Relaxed structures: Immm V3B4(001) on P42/mnm MgF2(100)

3 cells of V3B4(001) on 2 of MgF2(100), with [100] along [001]; the film is strained by +2.0% and +1.2% in the plane and −0.4% along its normal. The learned potential PET-MAD placed the film on the substrate, for up to three pairs of terminations. DFT then relaxed up to 6 Å on each side of the interface, with the rest of the substrate held and the rest of the film rigid, and the same atoms of each slab alone.

The interface (24 B, 32 F, 16 Mg and 18 V atoms), relaxed in r2SCAN+rVV10:
90
Lattice="3.0267 0 0 0 9.1727 0 0 0 44.8" pbc="T T F"
F 3.026 1.638 6.869
F 3.026 6.224 6.869
Mg 1.513 2.237 7.851
Mg 1.513 6.823 7.851
F 3.026 3.308 8.698
F 3.026 7.894 8.698
F 1.513 0.953 9.311
F 1.513 5.539 9.311
Mg 3.026 0.003 10.188
Mg 3.026 4.589 10.188
F 1.513 3.659 11.077
F 1.513 8.246 11.077
F 0 1.375 11.598
F 0 5.961 11.598
Mg 1.513 2.293 12.498
Mg 1.513 6.88 12.498
F 0 3.198 13.403
F 0 7.784 13.403
F 1.513 0.905 13.887
F 1.513 5.491 13.887
Mg 0 0 14.791
Mg 0 4.586 14.791
F 1.513 3.682 15.696
F 1.513 8.268 15.696
F 0 1.388 16.18
F 0 5.975 16.18
Mg 1.513 2.293 17.085
Mg 1.513 6.88 17.085
F 0 3.198 17.99
F 0 7.784 17.99
F 1.513 0.905 18.473
F 1.513 5.491 18.473
Mg 0 0 19.378
Mg 0 4.586 19.378
F 1.514 8.267 20.241
F 1.514 3.656 20.3
F 0.001 1.344 20.826
F 0.001 5.98 20.789
Mg 1.514 2.247 21.726
Mg 1.514 6.96 21.657
F 0.001 7.884 22.526
F 0.001 3.229 22.574
F 1.514 5.618 23.078
F 1.514 0.922 23.23
Mg 0.001 4.659 23.872
Mg 0.001 9.098 24.138
F 1.515 7.892 24.738
F 1.515 3.9 24.818
V 1.515 7.434 26.727
V 1.515 1.353 26.768
V 1.515 4.335 26.806
B 0.002 5.907 27.342
B 0.002 8.967 27.335
B 0.002 2.84 27.399
B 1.515 8.938 28.243
B 1.515 2.855 28.304
B 1.515 5.909 28.256
V 0.002 1.311 29.158
V 0.002 4.382 29.17
V 0.002 7.43 29.156
B 1.516 2.84 30.027
B 1.516 5.909 30.009
B 1.516 8.96 30
B 0.002 2.842 30.944
B 0.002 5.908 30.936
B 0.002 8.956 30.93
V 1.516 1.316 31.595
V 1.516 4.373 31.595
V 1.516 7.431 31.595
V 0.002 2.845 33.239
V 0.002 5.902 33.239
V 0.002 8.96 33.239
B 1.515 1.316 33.9
B 1.515 4.373 33.9
B 1.515 7.431 33.9
B 0.001 1.314 34.825
B 0.001 4.372 34.825
B 0.001 7.43 34.825
V 1.515 2.844 35.659
V 1.515 5.901 35.659
V 1.515 8.959 35.659
B 0.002 1.315 36.552
B 0.002 4.372 36.552
B 0.002 7.43 36.552
B 1.518 1.311 37.511
B 1.518 4.368 37.511
B 1.518 7.426 37.511
V 0.004 2.843 38.019
V 0.004 5.901 38.019
V 0.004 8.958 38.019

The strained slab of Immm V3B4(001) alone (24 B and 18 V atoms), relaxed in r2SCAN+rVV10:
42
Lattice="3.0267 0 0 0 9.1727 0 0 0 25.6" pbc="T T F"
V 1.518 1.407 7.157
V 1.518 4.464 7.157
V 1.518 7.522 7.157
B 0.005 2.935 7.733
B 0.005 5.993 7.733
B 0.005 9.05 7.733
B 1.518 2.935 8.643
B 1.518 5.993 8.643
B 1.518 9.05 8.643
V 0.005 1.406 9.544
V 0.005 4.464 9.544
V 0.005 7.521 9.544
B 1.518 2.935 10.391
B 1.518 5.993 10.391
B 1.518 9.05 10.391
B 0.005 2.935 11.317
B 0.005 5.993 11.317
B 0.005 9.05 11.317
V 1.518 1.406 11.976
V 1.518 4.464 11.976
V 1.518 7.522 11.976
V 0.005 2.935 13.619
V 0.005 5.993 13.619
V 0.005 9.05 13.619
B 1.518 1.407 14.28
B 1.518 4.464 14.28
B 1.518 7.522 14.28
B 0.004 1.405 15.205
B 0.004 4.463 15.205
B 0.004 7.52 15.205
V 1.518 2.934 16.04
V 1.518 5.992 16.04
V 1.518 9.049 16.04
B 0.005 1.405 16.933
B 0.005 4.463 16.933
B 0.005 7.52 16.933
B 1.521 1.401 17.892
B 1.521 4.459 17.892
B 1.521 7.516 17.892
V 0.006 2.934 18.4
V 0.006 5.991 18.4
V 0.006 9.049 18.4
